Relaxed crystal structures

Cs5Bi4 (C2/m), relaxed in r2SCAN+rVV10:
{"group": "C2/m", "cell": {"a": 12.719, "b": 6.406, "c": 12.578, "beta": 123.68}, "sites": [["Cs", "2a", 0, 0, 0], ["Cs", "4i", 0.1384, 0, 0.4489], ["Cs", "4i", 0.2306, 0, 0.8477], ["Bi", "4i", 0.3897, 0, 0.3621], ["Bi", "4i", 0.5051, 0, 0.2126]]}

Cs20Bi16N (Pm), no spin, relaxed in r2SCAN+rVV10:
{"group": "Pm", "cell": {"a": 11.86, "b": 12.816, "c": 12.569, "beta": 116.72}, "sites": [["Cs", "1a", 0, 0, 0], ["Cs", "1a", 0.0979, 0, 0.6825], ["Cs", "1a", 0.2466, 0, 0.3814], ["Cs", "1a", 0.354, 0, 0.0334], ["Cs", "1a", 0.4652, 0, 0.7363], ["Cs", "1b", 0.0978, 0.5, 0.6894], ["Cs", "1b", 0.2304, 0.5, 0.3725], ["Cs", "1b", 0.3659, 0.5, 0.0635], ["Cs", "1b", 0.4635, 0.5, 0.7571], ["Cs", "1b", 0.9989, 0.5, 0.9923], ["Cs", "2c", 0.508, 0.2428, 0.5051], ["Cs", "2c", 0.5801, 0.2535, 0.178], ["Cs", "2c", 0.7333, 0.2486, 0.8908], ["Cs", "2c", 0.8725, 0.2533, 0.571], ["Cs", "2c", 0.9583, 0.2421, 0.2681], ["Bi", "1a", 0.554, 0, 0.356], ["Bi", "1a", 0.7284, 0, 0.0976], ["Bi", "1a", 0.7516, 0, 0.6851], ["Bi", "1a", 0.807, 0, 0.3605], ["Bi", "1b", 0.614, 0.5, 0.4081], ["Bi", "1b", 0.7284, 0.5, 0.0882], ["Bi", "1b", 0.7401, 0.5, 0.6719], ["Bi", "1b", 0.8342, 0.5, 0.3503], ["Bi", "2c", 0.1252, 0.2502, 0.9056], ["Bi", "2c", 0.2226, 0.2532, 0.5799], ["Bi", "2c", 0.2332, 0.2479, 0.1691], ["Bi", "2c", 0.3446, 0.2488, 0.843], ["N", "1a", 0.5645, 0, 0.5289]]}

Cs20CBi16 (P1), no spin, relaxed in r2SCAN+rVV10:
{"group": "P1", "cell": {"a": 12.745, "b": 12.862, "c": 12.429, "alpha": 89.45, "beta": 123.52, "gamma": 91.21}, "sites": [["Cs", "1a", 0, 0, 0], ["Cs", "1a", 0.2309, 0.002, 0.5604], ["Cs", "1a", 0.9642, -0.0061, 0.6309], ["Cs", "1a", 0.3158, -0.0076, 0.9437], ["Cs", "1a", 0.8493, -0.0005, 0.2283], ["Cs", "1a", 0.1029, 0.4952, 0.0852], ["Cs", "1a", 0.2329, 0.4991, 0.5245], ["Cs", "1a", 0.9622, 0.4958, 0.6286], ["Cs", "1a", 0.3197, 0.4937, 0.9232], ["Cs", "1a", 0.8594, 0.497, 0.2279], ["Cs", "1a", 0.5685, 0.2435, 0.0507], ["Cs", "1a", 0.7354, 0.2514, 0.5262], ["Cs", "1a", 0.4451, 0.2403, 0.6093], ["Cs", "1a", 0.8099, 0.2527, 0.9106], ["Cs", "1a", 0.3615, 0.234, 0.2318], ["Cs", "1a", 0.567, 0.744, 0.0374], ["Cs", "1a", 0.74, 0.7354, 0.5183], ["Cs", "1a", 0.4515, 0.7476, 0.6092], ["Cs", "1a", 0.817, 0.7397, 0.9149], ["Cs", "1a", 0.3811, 0.7312, 0.2104], ["Bi", "1a", 0.3046, -0.0337, 0.3119], ["Bi", "1a", 0.5902, -0.0075, 0.3215], ["Bi", "1a", 0.6655, -0.0099, 0.6584], ["Bi", "1a", 0.595, -0.0072, 0.855], ["Bi", "1a", 0.4718, 0.4902, 0.4214], ["Bi", "1a", 0.6025, 0.4871, 0.2837], ["Bi", "1a", 0.6922, 0.4959, 0.6988], ["Bi", "1a", 0.5856, 0.4936, 0.8597], ["Bi", "1a", 0.983, 0.2472, 0.4393], ["Bi", "1a", 0.0908, 0.243, 0.2822], ["Bi", "1a", 0.2038, 0.2479, 0.7185], ["Bi", "1a", 1.0874, 0.2477, 0.8694], ["Bi", "1a", 0.9957, 0.7564, 0.4319], ["Bi", "1a", 0.1205, 0.7751, 0.2859], ["Bi", "1a", 0.2064, 0.7416, 0.717], ["Bi", "1a", 1.0829, 0.7429, 0.8619], ["C", "1a", 0.5136, -0.032, 0.4482]]}
